Relaxed point defects in Tl3Al13S21 (Cm)

Each is one defect in a periodic cell, named by the atoms that it adds and removes. Nearby atoms may have rearranged, and its site needn't be the most stable one. Unless it was free, the lattice is the bulk crystal's, which may come from another functional.

One interstitial Al atom (Al27S42Tl6, charge +2, atomic moments summing to 0.5 μB), loosely relaxed in r2SCAN:
75
Lattice="-2.2147 0 9.0484 -12.6884 -7.5086 -0.0101 12.6884 -7.5086 0.0101" pbc="T T T"
Al -2.874 -13.117 2.009
Al -9.072 -9.41 1.987
Al -9.066 -5.605 1.989
Al -2.872 -1.897 2.011
Al 0.237 -11.293 2.076
Al -6.102 -11.233 2.12
Tl -3.328 -7.512 2.136
Al -6.096 -3.786 2.123
Al 0.235 -3.724 2.078
S -0.726 -13.207 2.587
S -0.724 -1.807 2.587
S 5.645 -9.398 2.683
S 8.735 -7.508 2.741
S 5.644 -5.621 2.681
S 2.428 -11.349 2.77
S -3.904 -11.21 2.814
S -7.032 -9.301 2.807
S -0.531 -9.333 2.782
S -10.009 -7.507 2.839
S -7.025 -5.72 2.809
S -0.531 -5.686 2.784
S -3.897 -3.807 2.815
S 2.425 -3.666 2.77
Tl 2.67 -7.502 2.915
Al -8.344 -7.511 4.504
Al 5.549 -9.401 4.892
Al 5.547 -5.615 4.89
Al -0.685 -9.444 4.968
Tl -12.73 -7.51 5.039
Al 8.7 -7.507 5.017
Al -0.687 -5.574 4.969
Al -3.884 -11.489 5.083
Al 2.55 -11.22 5.065
Al 2.545 -3.796 5.065
Al -3.881 -3.524 5.084
S -2.86 -9.518 5.727
S 3.491 -9.347 5.702
S 0.264 -7.509 5.742
S 3.488 -5.669 5.698
S -2.861 -5.497 5.73
S -2.84 -13.28 5.797
S -6.039 -11.287 5.802
S 0.36 -11.266 5.842
S -9.367 -9.329 5.817
S 6.542 -7.507 5.758
S -9.355 -5.683 5.819
S 0.357 -3.753 5.843
S -6.034 -3.726 5.806
S -2.841 -1.732 5.801
Tl -5.979 -7.497 6.367
Al -2.91 -9.434 8.018
Al 0.284 -7.508 8.033
Al -2.91 -5.585 8.021
Al -6.026 -11.321 8.117
Al 0.366 -11.025 8.133
Al -9.233 -9.305 8.068
Al -9.228 -5.71 8.07
Al 0.362 -3.991 8.134
Al -6.024 -3.695 8.12
S -5.008 -9.409 8.683
S -8.127 -7.509 8.703
S -1.917 -7.51 8.739
Tl 10.02 -7.501 8.721
S -5.008 -5.608 8.685
S -1.815 -11.261 8.797
S -8.212 -11.186 8.837
S -11.439 -9.465 8.763
S -11.433 -5.548 8.765
S -8.208 -3.832 8.841
S -1.82 -3.754 8.799
S 7.347 -9.257 8.872
S 1.329 -9.233 8.907
S 1.331 -5.782 8.906
S 7.345 -5.758 8.87
Tl 4.363 -7.516 8.964

One interstitial Tl atom (Al26S42Tl7, charge +3), loosely relaxed in r2SCAN:
75
Lattice="-2.2147 0 9.0484 -12.6884 -7.5086 -0.0101 12.6884 -7.5086 0.0101" pbc="T T T"
Al -2.901 -13.129 1.988
Al -2.895 -1.89 1.992
Al -6.095 -11.285 2.14
Al -8.99 -9.388 2.12
Tl -3.949 -7.508 2.094
Al -8.988 -5.631 2.125
Al -6.091 -3.74 2.142
Al 0.28 -11.283 2.167
Al 0.281 -3.731 2.169
S -0.741 -13.241 2.585
S -10.189 -7.51 2.556
S -0.736 -1.774 2.594
S 5.652 -9.355 2.709
S 5.651 -5.67 2.707
S -3.872 -11.234 2.827
S -0.564 -9.367 2.838
S -6.919 -9.344 2.814
S 8.732 -7.511 2.768
S -6.916 -5.679 2.819
S -0.557 -5.651 2.84
S -3.868 -3.784 2.83
S 2.451 -11.38 2.891
Tl 2.654 -7.515 2.884
S 2.45 -3.637 2.891
Tl -13.449 -7.486 4.786
Al 5.55 -9.401 4.904
Al 5.547 -5.628 4.901
Al -0.689 -9.436 5.017
Al 8.603 -7.512 5.036
Al -0.685 -5.583 5.018
Al -3.835 -11.461 5.081
Al -3.831 -3.549 5.086
Al 2.526 -11.156 5.17
Tl -10.596 -7.525 5.154
Al 2.529 -3.875 5.169
S -2.842 -13.333 5.848
S -5.98 -11.348 5.828
S -2.851 -9.521 5.799
S 3.513 -9.308 5.773
S 0.262 -7.511 5.805
S 6.513 -7.512 5.831
S 3.509 -5.729 5.765
S -2.846 -5.491 5.801
S -5.973 -3.674 5.83
S -2.833 -1.68 5.845
S 0.35 -11.268 5.926
S -9.141 -9.497 5.935
S -9.155 -5.537 5.937
S 0.356 -3.754 5.926
Tl -6.125 -7.501 6.251
Al -5.976 -11.328 8.149
Al -2.942 -9.433 8.102
Al 0.249 -7.51 8.092
Al -2.939 -5.586 8.103
Al -5.973 -3.693 8.149
Al 0.361 -11.028 8.228
Al -9.218 -9.396 8.226
Al -9.221 -5.629 8.225
Al 0.363 -3.993 8.227
S -5.058 -9.368 8.685
S -8.159 -7.512 8.707
Tl 4.225 -7.518 8.704
S -5.055 -5.653 8.686
S -1.935 -7.51 8.804
S -8.166 -11.287 8.861
S -1.824 -11.264 8.884
S -11.41 -9.493 8.86
S 7.445 -9.254 8.86
Tl 10.206 -7.52 8.887
S 7.447 -5.765 8.856
S -11.41 -5.525 8.866
S -1.822 -3.754 8.884
S -8.162 -3.742 8.863
S 1.314 -9.222 8.976
S 1.318 -5.798 8.975

One interstitial Tl atom (Al26S42Tl7, charge +1), relaxed in r2SCAN:
75
Lattice="-2.2147 0 9.0484 -12.6884 -7.5086 -0.0101 12.6884 -7.5086 0.0101" pbc="T T T"
Tl 12.603 -7.509 0.025
Tl -2.67 -7.494 1.879
Al -2.849 -13.121 2.018
Al -2.847 -1.9 2.014
Al -6.105 -11.317 2.079
Al 0.283 -11.302 2.113
Al -9.172 -9.333 2.092
Al -9.17 -5.689 2.093
Al -6.102 -3.706 2.074
Al 0.284 -3.718 2.109
S -0.719 -13.185 2.646
S -10.306 -7.511 2.592
S -0.717 -1.835 2.644
S 5.681 -9.312 2.673
S 5.682 -5.712 2.677
S -3.908 -11.232 2.822
S -7.104 -9.491 2.85
S -0.429 -9.327 2.833
S 8.792 -7.512 2.78
S -0.419 -5.697 2.832
S -7.097 -5.536 2.84
S -3.903 -3.79 2.818
S 2.437 -11.341 2.853
Tl 2.763 -7.509 2.932
S 2.435 -3.68 2.852
Tl -5.251 -7.52 3.665
Al 5.586 -9.37 4.884
Al 5.586 -5.652 4.887
Al -0.66 -9.448 5.013
Al -0.658 -5.574 5.012
Al -3.857 -11.53 5.095
Tl -12.223 -7.511 5.084
Al 8.803 -7.511 5.075
Al -3.857 -3.492 5.091
Al 2.607 -11.24 5.168
Al 2.606 -3.782 5.166
S -2.851 -9.521 5.703
S 3.53 -9.314 5.704
S 3.528 -5.71 5.703
S -2.849 -5.501 5.696
S -2.771 -13.266 5.832
S -6.017 -11.325 5.794
S 0.262 -7.511 5.8
S 6.609 -7.511 5.778
S -6.016 -3.696 5.789
S -2.773 -1.756 5.831
S 0.383 -11.242 5.894
S -9.335 -9.331 5.867
S -9.333 -5.693 5.865
S 0.385 -3.782 5.894
Tl -6.652 -7.519 6.525
Al -2.942 -9.441 7.981
Al -2.94 -5.581 7.974
Al -6.033 -11.363 8.105
Al -9.328 -9.364 8.074
Al 0.262 -7.51 8.086
Al -9.326 -5.66 8.072
Al -6.033 -3.658 8.1
Al 0.352 -11.018 8.18
Al 0.352 -4.003 8.18
S -5.057 -9.398 8.572
S -5.057 -5.625 8.558
S -1.975 -7.509 8.728
S 1.209 -13.018 8.846
S -8.211 -11.223 8.823
S -1.837 -11.234 8.828
S -8.209 -3.801 8.819
S -1.839 -3.786 8.824
S 1.205 -2.001 8.845
S 7.413 -9.263 8.874
S -8.347 -7.512 8.87
Tl 4.444 -7.512 8.881
S 7.413 -5.758 8.878
S 1.305 -9.224 8.961
S 1.311 -5.796 8.958

One interstitial Tl atom (Al26S42Tl7, charge +2, atomic moments summing to 0.7 μB), loosely relaxed in r2SCAN:
75
Lattice="-2.2147 0 9.0484 -12.6884 -7.5086 -0.0101 12.6884 -7.5086 0.0101" pbc="T T T"
Al -2.879 -13.115 2.016
Al -2.876 -1.905 2.02
Al -6.092 -11.288 2.148
Al 0.296 -11.27 2.146
Al -8.994 -9.364 2.098
Tl -4.052 -7.509 2.073
Al -8.992 -5.657 2.099
Al 0.295 -3.748 2.147
Al -6.088 -3.737 2.15
S -10.177 -7.51 2.534
S -0.726 -13.194 2.588
S -0.723 -1.823 2.593
S 5.666 -9.346 2.72
S 5.665 -5.679 2.717
S -3.879 -11.227 2.846
S -6.92 -9.347 2.807
S -0.54 -9.349 2.828
S 8.784 -7.51 2.822
S -6.917 -5.678 2.809
S -0.536 -5.67 2.829
S -3.875 -3.794 2.849
S 2.468 -11.383 2.872
Tl 2.652 -7.51 2.899
S 2.466 -3.635 2.873
Al 5.537 -9.392 4.915
Tl -13.486 -7.499 4.861
Al 5.535 -5.634 4.911
Al -0.69 -9.446 5.003
Al -0.689 -5.574 5.004
Al -3.885 -11.46 5.104
Al 8.607 -7.511 5.094
Al -3.883 -3.554 5.108
Al 2.558 -11.156 5.158
Al 2.556 -3.87 5.157
Tl -10.59 -7.516 5.251
S 3.484 -9.263 5.735
S 3.481 -5.764 5.73
S -6.031 -11.33 5.835
S -2.859 -9.517 5.782
S 0.245 -7.51 5.797
S 6.494 -7.511 5.843
S -2.856 -5.499 5.785
S -6.027 -3.693 5.839
S -2.935 -13.284 5.922
S 0.368 -11.269 5.903
S -9.036 -9.567 5.924
S -9.038 -5.462 5.923
S 0.369 -3.753 5.904
S -2.929 -1.731 5.92
Tl -6.172 -7.505 6.249
Al -2.937 -9.432 8.082
Al 0.256 -7.509 8.082
Al -2.936 -5.59 8.084
Al -5.98 -11.341 8.153
Al 0.379 -11.022 8.2
Al -9.205 -9.423 8.175
Al -9.205 -5.6 8.173
Al 0.378 -3.997 8.201
Al -5.979 -3.681 8.155
S -5.05 -9.382 8.683
S -8.186 -7.512 8.683
Tl 4.263 -7.519 8.714
S -5.049 -5.641 8.684
S -11.392 -9.506 8.83
S -1.933 -7.511 8.792
S -11.389 -5.512 8.833
S -8.16 -11.294 8.88
S -1.803 -11.248 8.86
S 7.417 -9.244 8.889
Tl 10.209 -7.515 8.936
S 7.418 -5.778 8.886
S -1.805 -3.77 8.861
S -8.157 -3.732 8.883
S 1.328 -9.218 8.959
S 1.332 -5.801 8.957

S in place of one Al atom (Al25S43Tl6, charge +3), loosely relaxed in r2SCAN:
74
Lattice="-2.2147 0 9.0484 -12.6884 -7.5086 -0.0101 12.6884 -7.5086 0.0101" pbc="T T T"
Al -3.152 -13.051 1.927
Al -2.812 -1.836 1.942
Al -6.26 -11.235 2.035
Tl -4.118 -7.613 2.019
Al -9.154 -9.221 2.102
Al -6.039 -3.993 2.098
Al 0.213 -3.687 2.12
Al -8.839 -5.723 2.176
S 0.158 -11.508 2.356
S -10.273 -7.341 2.618
S 5.62 -5.698 2.603
S -0.716 -1.745 2.622
S -0.618 -9.649 2.706
S 8.691 -7.508 2.679
Tl 2.625 -6.982 2.655
S -4.043 -11.159 2.76
S -7.07 -9.349 2.808
S -6.752 -5.905 2.849
S -0.615 -5.641 2.772
S 2.391 -3.585 2.83
S -1.008 -13.002 2.906
S 5.063 -9.913 2.902
S -3.967 -3.599 2.884
S 3.267 -11.018 3.006
Al 5.536 -5.638 4.809
Al -3.899 -11.476 5.025
Al -0.68 -9.513 5.022
Al 8.828 -7.534 4.958
Al -0.733 -5.571 4.954
Al 2.55 -3.769 5.132
Al 5.542 -9.44 5.183
Al -3.845 -3.501 5.166
Tl -11.818 -7.631 5.275
Al 2.76 -11.153 5.369
S -2.676 -13.244 5.573
S 6.634 -7.512 5.638
S 3.485 -5.715 5.635
S -2.856 -9.538 5.708
S 0.25 -7.544 5.659
S -2.893 -5.512 5.743
S -6.023 -11.37 5.775
S -9.32 -9.345 5.824
S -2.728 -1.722 5.783
S 0.477 -11.256 5.87
S -9.251 -5.663 5.884
S -5.999 -3.753 5.874
S 0.341 -3.781 5.856
S 3.548 -9.225 6.023
Tl -6.463 -7.51 6.05
Al -2.949 -9.457 8.026
Al -9.299 -9.371 8.042
Al 0.238 -7.53 7.968
Al -2.979 -5.622 8.043
Al -6.007 -11.291 8.097
Al -9.224 -5.658 8.099
Al 0.325 -3.947 8.146
Al 0.382 -11.033 8.219
Al -5.966 -3.738 8.202
Tl 4.232 -7.198 8.544
S -5.06 -9.349 8.6
S -8.215 -7.543 8.695
S -1.929 -7.538 8.72
S -5.067 -5.697 8.701
Tl -2.368 -0.398 8.711
S -5.128 -13.189 8.819
S -8.211 -11.256 8.779
S -1.844 -11.318 8.75
S -11.466 -9.472 8.818
S 7.462 -9.269 8.811
S 1.298 -5.791 8.828
S -1.856 -3.79 8.823
S 1.31 -9.193 8.922
S -11.347 -5.465 8.929
S -8.169 -3.776 8.891

S in place of one Al atom (Al25S43Tl6, charge +1), loosely relaxed in r2SCAN:
74
Lattice="-2.2147 0 9.0484 -12.6884 -7.5086 -0.0101 12.6884 -7.5086 0.0101" pbc="T T T"
Al -2.843 -13.045 2.038
Al -2.807 -1.886 1.996
Al -6.131 -11.285 2.067
Al -9.092 -9.317 2.101
Tl -4.374 -7.518 2.08
Al -9.058 -5.727 2.113
Al -6.11 -3.766 2.114
Al 0.253 -3.725 2.12
S 0.29 -11.457 2.29
S -10.281 -7.501 2.585
S -0.689 -1.795 2.625
S 5.501 -9.445 2.711
S 8.842 -7.469 2.737
S 5.676 -5.694 2.68
S -3.927 -11.206 2.806
S -0.406 -9.585 2.774
S -6.988 -9.377 2.788
Tl 2.774 -7.217 2.806
S -6.964 -5.687 2.822
S -0.57 -5.679 2.776
S -3.917 -3.722 2.834
S 2.437 -3.661 2.831
S 2.497 -11.322 2.939
S -0.766 -12.945 3.183
Al 5.57 -9.384 4.928
Al 5.583 -5.639 4.893
Al -0.712 -9.482 5.038
Al 8.797 -7.493 5.025
Al -0.73 -5.575 4.952
Al -3.875 -11.476 5.086
Al 2.576 -3.82 5.136
Al -3.865 -3.497 5.111
Tl -11.857 -7.677 5.24
Al 2.634 -11.185 5.276
S -2.926 -9.407 5.554
S 0.238 -7.525 5.706
S 6.619 -7.514 5.745
S 3.514 -5.735 5.681
S -2.89 -5.492 5.733
S -2.812 -13.251 5.796
S -6.023 -11.329 5.815
S -9.301 -9.392 5.835
S 3.547 -9.264 5.807
S -6.02 -3.699 5.814
S -2.767 -1.732 5.789
S 0.426 -11.232 5.874
S -9.31 -5.66 5.879
S 0.363 -3.806 5.871
Tl -6.499 -7.487 6.069
Al -2.969 -9.403 7.889
Al 0.237 -7.516 8.014
Al -2.98 -5.592 8.03
Al -5.935 -11.292 8.137
Al -9.265 -9.424 8.054
Al -9.31 -5.634 8.091
Al -5.995 -3.713 8.132
Al 0.267 -10.999 8.156
Al 0.35 -3.993 8.164
S -1.907 -11.249 8.404
S -5.068 -9.295 8.563
S -8.269 -7.524 8.676
S -1.951 -7.508 8.69
S -5.077 -5.658 8.661
Tl -2.45 -0.213 8.688
S -8.15 -11.279 8.809
S -11.422 -9.526 8.828
Tl 4.284 -7.671 8.763
S -1.832 -3.783 8.827
S -5.037 -13.166 8.907
S 1.235 -12.967 8.884
S 7.421 -9.269 8.856
S 1.273 -9.217 8.931
S 1.326 -5.807 8.879
S -8.186 -3.788 8.853

S in place of one Al atom (Al25S43Tl6, charge +2, atomic moments summing to 0.7 μB), relaxed in r2SCAN:
74
Lattice="-2.2147 0 9.0484 -12.6884 -7.5086 -0.0101 12.6884 -7.5086 0.0101" pbc="T T T"
Al -3.011 -13.058 1.951
Al -6.215 -11.261 2.04
Tl -4.086 -7.692 1.989
Al -2.815 -1.82 1.973
Al -9.132 -9.23 2.105
Al -6.038 -4.002 2.099
Al 0.217 -3.683 2.118
Al -8.849 -5.712 2.15
S 0.222 -11.537 2.433
S -10.25 -7.354 2.616
S 5.608 -5.7 2.611
S -0.713 -1.754 2.639
S 8.723 -7.486 2.706
Tl 2.603 -7.01 2.656
S -4.012 -11.203 2.781
S -0.587 -9.676 2.753
S -7.043 -9.368 2.798
S -6.763 -5.913 2.835
S -0.603 -5.641 2.775
S 2.395 -3.584 2.837
S -0.924 -13.095 2.943
S 5.077 -9.915 2.898
S -3.969 -3.596 2.896
S 3.257 -11.003 2.976
Al 5.532 -5.636 4.818
Al -0.698 -9.507 5.011
Al 8.823 -7.5 4.991
Al -0.732 -5.574 4.959
Al -3.9 -11.484 5.059
Al 2.543 -3.767 5.139
Al 5.528 -9.448 5.176
Tl -11.884 -7.583 5.248
Al -3.849 -3.492 5.179
Al 2.735 -11.149 5.329
S -2.893 -9.485 5.641
S 6.611 -7.526 5.633
S 3.473 -5.717 5.635
S 0.241 -7.534 5.677
S -2.802 -13.244 5.762
S -6.056 -11.346 5.76
S 0.482 -11.248 5.84
S -9.336 -9.341 5.825
S -2.891 -5.502 5.75
S -2.75 -1.715 5.81
S -9.251 -5.652 5.863
S -6.002 -3.751 5.886
S 0.333 -3.779 5.866
S 3.537 -9.234 6.012
Tl -6.463 -7.547 6.055
Al -2.925 -9.483 7.962
Al -9.3 -9.375 8.041
Al 0.236 -7.528 7.978
Al -5.996 -11.307 8.083
Al -9.239 -5.651 8.077
Al -2.974 -5.624 8.051
Al 0.357 -11.01 8.162
Al 0.322 -3.941 8.158
Al -5.965 -3.734 8.213
Tl 4.252 -7.192 8.547
S -1.816 -11.312 8.583
S -5.047 -9.358 8.556
S -8.224 -7.537 8.682
S -1.937 -7.544 8.705
S -5.064 -5.692 8.709
Tl -2.432 -0.244 8.699
S -5.17 -13.211 8.824
S -8.201 -11.249 8.781
S -11.462 -9.468 8.823
S 7.449 -9.267 8.838
S 1.291 -5.784 8.842
S -1.861 -3.782 8.823
S 1.325 -9.191 8.905
S -11.351 -5.444 8.91
S -8.166 -3.784 8.892

S in place of one Tl atom (Al26S43Tl5, charge +3), loosely relaxed in r2SCAN:
74
Lattice="-2.2147 0 9.0484 -12.6884 -7.5086 -0.0101 12.6884 -7.5086 0.0101" pbc="T T T"
S -6.018 -7.498 1.893
Al -2.774 -13.153 1.983
Al -5.79 -11.277 2.025
Al -9.26 -9.337 2.039
Al -9.273 -5.712 2.034
Al -5.795 -3.727 2.03
Al -2.78 -1.86 1.982
Al 0.278 -11.3 2.16
Al 0.264 -3.726 2.159
S -0.658 -13.241 2.619
S -0.662 -1.778 2.615
S 5.528 -9.72 2.719
S -6.963 -9.279 2.713
S 8.75 -7.506 2.703
S -6.964 -5.769 2.708
S 5.513 -5.261 2.73
S -3.709 -11.198 2.826
S -0.483 -9.341 2.82
S -10.204 -7.525 2.767
S -0.505 -5.683 2.819
S -3.712 -3.818 2.827
S 2.479 -11.378 2.891
Tl 2.336 -7.515 2.874
S 2.461 -3.658 2.893
Al 5.586 -9.449 4.926
Al 5.583 -5.555 4.936
Al -0.654 -9.434 4.997
Al 8.817 -7.505 4.989
Al -0.663 -5.594 4.997
Al -3.771 -11.488 5.114
Tl -12.551 -7.527 5.092
Al -3.774 -3.521 5.116
Al 2.599 -11.26 5.214
Al 2.589 -3.769 5.216
S 6.604 -7.502 5.625
S -2.749 -13.289 5.807
S -5.942 -11.263 5.783
S -2.82 -9.499 5.782
S 3.544 -9.339 5.755
S 0.307 -7.511 5.783
S 3.542 -5.684 5.761
S -2.829 -5.514 5.783
S -5.946 -3.745 5.779
S -2.752 -1.721 5.811
S 0.38 -11.262 5.9
S -9.248 -9.312 5.858
S -9.23 -5.712 5.862
S 0.373 -3.77 5.902
Tl -5.882 -7.498 6.292
Al -9.351 -9.571 8.008
Al -9.348 -5.456 8.011
Al -5.862 -11.271 8.085
Al -2.912 -9.41 8.085
Al 0.307 -7.512 8.067
Al -2.916 -5.608 8.085
Al -5.868 -3.739 8.083
Al 0.333 -10.98 8.174
Al 0.33 -4.049 8.176
Tl 4.296 -7.533 8.46
S -5.023 -9.313 8.687
S -5.029 -5.698 8.685
S -8.083 -11.236 8.818
S 7.429 -9.278 8.84
S -8.4 -7.51 8.829
S -1.875 -7.508 8.787
Tl 10.182 -7.49 8.756
S 7.441 -5.731 8.84
S -11.455 -5.511 8.812
S -8.087 -3.787 8.822
S 1.232 -2.01 8.825
S -1.817 -11.245 8.866
S -1.821 -3.776 8.866
S 1.354 -9.23 8.959
S 1.359 -5.795 8.958

S in place of one Tl atom (Al26S43Tl5, charge +1), loosely relaxed in r2SCAN:
74
Lattice="-2.2147 0 9.0484 -12.6884 -7.5086 -0.0101 12.6884 -7.5086 0.0101" pbc="T T T"
Tl -0.007 -15.011 0.036
Tl 6.615 -7.508 0.267
Tl -4.097 -7.512 1.917
Al -2.815 -13.108 1.994
Al -2.814 -1.908 1.993
Al -6.099 -11.255 2.082
Al 0.238 -11.228 2.088
Al -9.08 -9.336 2.076
Al -9.079 -5.677 2.078
Al -6.093 -3.765 2.08
Al 0.238 -3.781 2.082
S -0.677 -13.181 2.6
S -10.235 -7.507 2.57
S -0.676 -1.828 2.596
S 5.614 -9.385 2.653
S -6.975 -9.341 2.743
S -0.676 -9.339 2.747
S -6.971 -5.678 2.742
S -0.669 -5.67 2.747
S 5.608 -5.634 2.655
S -3.904 -11.259 2.818
S 2.443 -11.28 2.771
S 8.835 -7.509 2.771
S -3.898 -3.762 2.814
S 2.44 -3.73 2.771
S 3.316 -7.512 4.389
Al 5.742 -9.325 4.832
Al 5.737 -5.695 4.834
Al -0.793 -9.4 4.918
Al -0.791 -5.613 4.917
Al 2.418 -11.155 5.025
Tl -12.276 -7.509 4.951
Al 2.416 -3.863 5.024
Al -3.851 -11.508 5.09
Al 8.906 -7.508 5.059
Al -3.849 -3.508 5.087
S -2.939 -9.491 5.725
S 3.576 -9.135 5.695
S 3.568 -5.888 5.693
S -2.936 -5.523 5.724
S -2.727 -13.24 5.818
S -6.025 -11.354 5.791
S 0.295 -11.186 5.834
S -9.256 -9.605 5.799
S 0.148 -7.506 5.768
S 6.706 -7.51 5.798
S -9.263 -5.42 5.8
S 0.295 -3.826 5.831
S -6.022 -3.664 5.791
S -2.73 -1.776 5.818
Tl -6.58 -7.496 5.869
Al -9.315 -9.424 8.014
Al -2.996 -9.396 8.024
Al -9.315 -5.597 8.016
Al -2.994 -5.621 8.023
Al -6.004 -11.327 8.127
Al 0.337 -10.995 8.148
Al 0.222 -7.504 8.072
Al 0.334 -4.013 8.144
Al -6.003 -3.694 8.127
S -8.293 -7.511 8.542
S -5.116 -9.345 8.59
S -5.116 -5.677 8.584
S 1.227 -12.991 8.807
S -8.2 -11.264 8.808
S -1.846 -11.201 8.802
S 1.364 -9.217 8.829
S -1.972 -7.508 8.771
S 1.363 -5.79 8.829
S -8.198 -3.759 8.807
S -1.851 -3.809 8.796
S 1.225 -2.016 8.802
S 7.434 -9.274 8.858
S 7.438 -5.745 8.859

S in place of one Tl atom (Al26S43Tl5, charge +2, atomic moments summing to 0.7 μB), loosely relaxed in r2SCAN:
74
Lattice="-2.2147 0 9.0484 -12.6884 -7.5086 -0.0101 12.6884 -7.5086 0.0101" pbc="T T T"
S -6.191 -7.47 1.865
Al -2.792 -13.14 2.004
Al -9.23 -5.684 2.049
Al -5.867 -3.689 2.037
Al -2.781 -1.879 2.001
Al -5.909 -11.323 2.072
Al 0.278 -11.283 2.145
Al -9.188 -9.361 2.094
Al 0.28 -3.736 2.153
S -0.665 -13.22 2.622
S -0.657 -1.794 2.623
S 5.61 -9.528 2.689
S -10.2 -7.522 2.693
S 8.781 -7.515 2.732
S -6.992 -5.658 2.747
S 5.623 -5.541 2.693
S -3.782 -11.22 2.828
S -0.494 -9.332 2.809
S -0.503 -5.685 2.814
S -3.76 -3.812 2.822
S 2.477 -11.34 2.858
S -7.011 -9.424 2.88
Tl 2.461 -7.488 2.912
S 2.469 -3.689 2.883
Al 5.595 -9.41 4.904
Al 5.595 -5.621 4.908
Al -0.67 -9.43 4.983
Al 8.821 -7.511 5.019
Al -0.665 -5.585 4.989
Al -3.797 -11.502 5.109
Tl -12.43 -7.514 5.057
Al -3.791 -3.52 5.107
Al 2.598 -11.222 5.178
Al 2.602 -3.79 5.201
S 3.547 -9.31 5.73
S 6.625 -7.516 5.713
S 3.549 -5.707 5.744
S -2.747 -13.283 5.815
S -5.969 -11.309 5.787
S -2.835 -9.51 5.766
S -9.26 -9.331 5.841
S 0.292 -7.509 5.778
S -9.255 -5.674 5.818
S -2.83 -5.508 5.771
S -5.965 -3.724 5.771
S -2.747 -1.737 5.815
S 0.386 -11.241 5.892
S 0.391 -3.778 5.907
Tl -5.979 -7.518 6.264
Al -9.32 -9.493 8.009
Al -9.325 -5.496 7.982
Al -5.903 -11.288 8.1
Al -2.928 -9.418 8.066
Al 0.296 -7.509 8.061
Al -2.923 -5.599 8.07
Al -5.891 -3.731 8.084
Al 0.346 -10.986 8.171
Al 0.356 -4.027 8.187
Tl 4.349 -7.509 8.611
S -5.036 -9.331 8.671
S -8.298 -7.478 8.701
S -5.034 -5.689 8.665
S -8.115 -11.21 8.84
S -11.421 -9.515 8.849
S -1.891 -7.51 8.768
Tl 10.2 -7.502 8.808
S -11.432 -5.505 8.811
S -8.107 -3.786 8.811
S -1.813 -11.243 8.852
S 7.439 -9.283 8.856
S 1.354 -9.224 8.947
S 7.431 -5.739 8.859
S -1.807 -3.776 8.86
S 1.359 -5.798 8.952

Al in place of one S atom (Al27S41Tl6, charge +1), loosely relaxed in r2SCAN:
74
Lattice="-2.2147 0 9.0484 -12.6884 -7.5086 -0.0101 12.6884 -7.5086 0.0101" pbc="T T T"
Tl 0.079 -0.297 0.026
S -2.653 -9.411 0.209
Al 0.162 -11.549 1.921
Al -9.155 -5.612 1.971
Al -6.129 -3.665 2.046
Al -2.787 -1.977 2.049
Al -2.721 -13.31 2.113
Al -8.994 -9.296 2.116
Tl -4.393 -7.126 2.068
Al 0.347 -3.813 2.126
Al -6 -11.139 2.185
Al -1.718 -9.925 2.403
S -10.194 -7.492 2.547
S -0.577 -13.554 2.564
S 2.33 -11.285 2.671
S 5.672 -9.266 2.659
S -7.062 -5.558 2.718
S -0.664 -1.943 2.694
S 8.795 -7.612 2.823
Tl 2.96 -7.213 2.841
S -0.496 -5.74 2.79
S -3.942 -3.805 2.84
S 2.536 -3.657 2.849
S -6.885 -9.247 2.854
S 5.901 -5.556 2.858
S -3.686 -11.293 2.974
Al -1.069 -9.205 4.837
Al 5.542 -9.352 4.873
Al 2.443 -11.103 4.974
Al -0.696 -5.521 4.96
Al 8.805 -7.552 5.123
Tl -12.126 -7.542 5.09
Al 5.645 -5.571 5.067
Al -3.886 -3.53 5.12
Al 2.622 -3.774 5.16
Al -3.815 -11.505 5.331
Tl -6.83 -7.177 5.55
S 0.205 -11.043 5.63
S 3.463 -9.247 5.599
S 0.181 -7.484 5.691
S -9.481 -5.544 5.742
S -9.276 -9.336 5.834
S 6.608 -7.519 5.829
S 3.552 -5.682 5.753
S -2.858 -5.504 5.75
S -6.053 -3.68 5.803
S -2.735 -13.315 5.859
S 0.411 -3.768 5.891
S -2.781 -1.805 5.863
S -5.961 -11.251 6.028
S -3.106 -9.411 5.951
Al 0.339 -11.029 7.935
Al -9.215 -9.306 8.039
Al 0.334 -7.54 7.982
Al -9.311 -5.559 7.956
Al -2.93 -5.613 8.05
Al -5.97 -3.705 8.124
Al -2.865 -9.428 8.199
Al 0.46 -4.031 8.175
Al -5.922 -11.302 8.354
S -1.798 -11.351 8.646
S -8.215 -7.401 8.585
S -5.038 -5.662 8.635
S 1.222 -13.008 8.703
S 1.353 -9.294 8.783
Tl 4.58 -7.592 8.831
S -1.844 -7.501 8.806
S -1.726 -3.842 8.847
S -8.172 -3.739 8.782
S -8.103 -11.128 8.94
S -11.342 -9.549 8.857
S 7.479 -9.296 8.907
S 1.444 -5.85 8.875
S 7.473 -5.754 8.974
